Relaxed structures: LaInO3/BaTiO3 on PrScO3(001)

Each layer is strained to the substrate's lattice, and an alloy is one ordered cell. In a superlattice, the layers' middles were held while the interfaces relaxed.

A superlattice of the two layers (Ba11In13La13O72Ti11), relaxed in r2SCAN:
120
Lattice="5.708 0 0 0 5.708 0 0 0 49.3301" pbc="T T T"
O 4.198 1.226 0.023
O 4.528 4.194 0.035
O 0.111 0.019 1.917
Ba 0.013 2.84 1.984
Ba 2.877 5.694 1.983
O 2.72 2.86 2.052
O 4.229 1.454 3.924
O 4.223 4.255 3.924
O 1.373 1.379 3.996
Ti 2.976 2.85 3.95
O 1.354 4.309 3.99
Ti 0.14 5.704 3.956
Ba 0.018 2.852 5.964
O 2.848 2.854 5.959
Ba 2.879 5.706 5.962
O 5.679 5.707 5.952
Ti 0 0 7.929
O 1.427 1.427 7.929
O 4.281 1.427 7.93
Ti 2.854 2.854 7.929
O 1.427 4.281 7.929
O 4.281 4.281 7.93
O 0 0 9.912
Ba 2.854 0 9.912
Ba 0 2.854 9.912
O 2.854 2.854 9.912
Ti 0 0 11.894
O 1.427 1.427 11.894
O 4.281 1.427 11.894
Ti 2.854 2.854 11.894
O 1.427 4.281 11.894
O 4.281 4.281 11.894
O 0 0 13.877
Ba 2.854 0 13.877
Ba 0 2.854 13.877
O 2.854 2.854 13.877
Ti 0.124 0.006 15.869
O 1.354 1.401 15.862
O 4.214 1.465 15.888
Ti 2.971 2.865 15.872
O 1.361 4.312 15.853
O 4.209 4.253 15.884
Ba 2.857 0.036 17.836
Ba 0.027 2.887 17.85
O 2.772 2.851 17.853
O 0.015 5.681 17.852
O 4.289 1.387 19.733
O 4.231 4.268 19.788
Ti 5.658 0.135 19.857
Ti 2.885 3.009 19.854
O 1.403 1.332 19.966
O 1.494 4.278 19.99
O 3.052 2.661 21.719
La 2.866 0.199 21.804
O 5.351 5.691 21.752
Ba 0.03 2.944 21.856
O 1.887 4.65 23.485
O 1.186 1.681 23.691
In 2.863 2.841 23.964
In 0.087 5.653 23.961
O 4.03 1.098 24.271
O 4.624 3.958 24.386
La 5.687 2.567 26.033
La 2.963 5.464 25.984
O 0.629 0.158 26.081
O 2.287 3.087 26.065
O 4.016 1.145 27.593
O 4.597 3.986 27.626
In 2.886 2.859 28.165
In 0.01 5.696 28.168
O 1.159 1.707 28.666
O 1.721 4.548 28.714
La 2.776 0.259 30.278
O 3.488 2.634 30.278
La 0.099 3.112 30.265
O 5.091 5.496 30.276
O 1.137 1.713 31.875
O 1.717 4.567 31.875
In 0 0 32.392
In 2.854 2.854 32.392
O 3.991 1.141 32.91
O 4.571 3.995 32.91
O 0.618 0.213 34.509
La 5.627 2.594 34.509
O 2.236 3.067 34.509
La 2.935 5.448 34.509
O 3.991 1.141 36.109
O 4.571 3.995 36.109
In 0 0 36.627
In 2.854 2.854 36.627
O 1.137 1.713 37.144
O 1.717 4.567 37.144
La 2.773 0.26 38.744
O 3.472 2.641 38.744
La 0.081 3.114 38.744
O 5.09 5.495 38.744
O 1.14 1.713 40.341
O 1.713 4.569 40.342
In 5.707 0.005 40.861
In 2.853 2.859 40.857
O 3.997 1.155 41.392
O 4.562 4.008 41.394
O 0.618 0.22 42.977
La 5.615 2.597 42.991
O 2.226 3.074 42.97
La 2.935 5.454 42.981
O 3.975 1.129 44.597
O 4.573 3.992 44.61
In 0.012 0.002 45.091
In 2.821 2.854 45.069
O 1.105 1.736 45.608
O 1.723 4.587 45.621
O 3.387 2.692 47.146
La 2.796 0.227 47.237
La 0.025 3.078 47.244
O 5.202 5.582 47.233
O 1.216 1.524 48.869
O 1.51 4.521 48.866
Ti 5.612 0.033 49.234
In 2.855 2.902 49.233
